Relaxed surfaces of Mn4SbBaGe2Fe (P4/nmm)

Miller indices refer to the conventional cell with roughly a = 4.3 Å, c = 19.3 Å. A slab's termination, or an adsorbate's site, needn't be the most stable one. Unless it was free, the lattice is the bulk crystal's, which may come from another functional.

A (001) slab (4 Ba, 4 Fe, 8 Ge, 16 Mn and 4 Sb atoms, net moment 35.9 μB), relaxed in r2SCAN with the first 22 atoms held:
36
Lattice="6.0692 0 0 0.0379 6.0691 0 0 0 35.3308" pbc="T T F"
Sb 4.552 0 13.274
Sb 1.536 3.035 13.274
Ba 1.517 0 15.232
Ba 4.571 3.035 15.232
Ge 4.552 0 17.132
Ge 1.536 3.035 17.132
Mn 3.044 1.517 18.449
Mn 0.028 4.552 18.449
Mn 0.009 1.517 18.453
Mn 3.063 4.552 18.453
Ge 1.517 0 19.933
Fe 4.552 0 19.904
Fe 1.536 3.035 19.904
Ge 4.571 3.035 19.933
Mn 0.009 1.517 21.34
Mn 3.044 1.517 21.306
Mn 0.028 4.552 21.306
Mn 3.063 4.552 21.34
Ge 4.552 0 22.671
Ge 1.536 3.035 22.671
Fe 1.517 0 22.762
Fe 4.571 3.035 22.762
Ba 4.552 0 8.499
Sb 1.517 0 9.889
Sb 4.571 3.035 9.889
Mn 0.017 1.525 11.595
Mn 3.035 1.527 11.575
Mn 0.038 4.542 11.575
Mn 3.055 4.544 11.595
Mn 3.053 1.508 24.197
Mn 6.089 4.561 24.197
Mn 6.048 1.487 24.283
Mn 3.093 4.582 24.283
Ge 1.517 0 25.61
Ge 4.571 3.035 25.61
Ba 1.536 3.035 27.012

A (001) slab (2 Ba, 2 Fe, 4 Ge, 8 Mn and 2 Sb atoms, net moment 17.9 μB), relaxed in r2SCAN with the first 10 atoms held:
18
Lattice="4.2782 0 0 0 4.305 0 0 0 33.3295" pbc="T T F"
Ba 1.07 1.076 13.231
Ge 3.209 3.229 15.131
Mn 1.07 3.229 16.448
Mn 3.209 1.076 16.451
Ge 1.07 1.076 17.932
Fe 3.209 3.229 17.903
Mn 3.209 1.076 19.339
Mn 1.07 3.229 19.305
Ge 3.209 3.229 20.67
Fe 1.07 1.076 20.76
Sb 1.07 1.076 7.972
Mn 1.07 3.229 9.641
Mn 3.209 1.076 9.664
Sb 3.209 3.229 11.383
Mn 3.209 1.076 22.241
Mn 1.07 3.229 22.176
Ge 1.07 1.076 23.633
Ba 3.209 3.229 25.047
